Relaxed crystal structures

IrCu3 (Pm-3m), relaxed in r2SCAN:
{"group": "Pm-3m", "cell": {"a": 3.655}, "sites": [["Ir", "1a", 0, 0, 0], ["Cu", "3c", 0, 0.5, 0.5]]}

Cu3In (P63/mmc), relaxed in PBEsol:
{"group": "P6_3/mmc", "cell": {"a": 5.418, "c": 4.287}, "sites": [["Cu", "6h", 0.8434, 0.6868, 0.25], ["In", "2c", "1/3", "2/3", 0.25]]}
